Relaxed surfaces of Bi2Cr5O18 (C2)

Miller indices refer to the conventional cell with roughly a = 8.2 Å, b = 5.6 Å, c = 17.0 Å, beta = 96.4°. A slab's termination, or an adsorbate's site, needn't be the most stable one. Unless it was free, the lattice is the bulk crystal's, which may come from another functional.

A (001) slab (2 Bi, 5 Cr and 18 O atoms), relaxed in r2SCAN+rVV10 with the first 11 atoms held:
25
Lattice="4.8733 0 0 1.747 4.5494 0 0 0 31.1362" pbc="T T F"
O 1.739 3.009 12.565
O 4.313 1.025 12.686
Cr 5.446 4.098 12.714
O 4.518 3.814 14.166
O 0.556 0.088 15.472
Cr 2.12 0.056 15.568
O 2.651 1.527 15.664
O 4.373 3.714 16.97
Cr 3.775 2.949 18.422
O 2.177 2.906 18.45
O 4.373 1.471 18.571
O 0.428 0.852 7.254
Cr 0.988 0.627 8.687
O 2.618 0.886 8.737
O 2.429 3.605 9.183
O 5.199 1.698 9.832
Bi 3.176 2.119 10.553
O 4.418 4.031 11.424
O 4.206 3.886 19.712
Bi 6.436 4.359 20.584
O 1.231 2.32 21.304
O 3.569 1.04 21.954
Cr 1.993 1.317 22.449
O 2.914 4.438 22.4
O 1.983 1.921 23.882

A (001) slab (4 Bi, 10 Cr and 36 O atoms), relaxed in r2SCAN+rVV10 with the first 28 atoms held:
50
Lattice="4.8733 0 0 1.747 4.5494 0 0 0 48.0222" pbc="T T F"
O 0.556 0.088 15.472
Cr 2.12 0.056 15.568
O 2.651 1.527 15.664
O 4.373 3.714 16.97
Cr 3.775 2.949 18.422
O 2.177 2.906 18.45
O 4.373 1.471 18.571
O 4.204 3.889 19.708
Bi 6.443 4.384 20.573
O 1.162 2.414 21.41
O 3.53 1.168 21.784
Cr 2.01 1.376 22.448
O 2.903 4.515 22.404
O 2.118 1.936 23.906
O 5.142 4.014 24.116
Cr 5.704 3.915 25.574
O 2.453 4.206 25.618
O 5.353 2.421 26.238
O 3.291 0.528 26.612
Bi 1.306 0.854 27.449
O 2.571 2.767 28.314
O 4.768 1.742 29.451
Cr 3.602 2.83 29.6
O 4.216 4.307 29.572
O 2.674 2.547 31.052
O 5.332 3.37 32.358
O 0.807 0.26 32.55
Cr 2.023 3.338 32.454
O 0.431 0.883 7.26
Cr 0.994 0.652 8.691
O 2.625 0.912 8.74
O 2.435 3.629 9.18
O 5.206 1.719 9.842
Bi 3.179 2.144 10.554
O 4.424 4.062 11.418
O 1.754 3.06 12.556
O 4.288 1.061 12.71
Cr 5.445 4.126 12.715
O 4.516 3.819 14.161
O 2.525 2.45 33.861
Cr 1.905 1.693 35.307
O 5.181 1.675 35.313
O 2.477 0.208 35.466
O 2.331 2.623 36.605
Bi 4.568 3.098 37.468
O 4.238 1.053 38.18
O 3.448 4.325 38.842
Cr 0.123 0.054 39.331
O 5.916 3.174 39.282
O 4.983 0.662 40.762
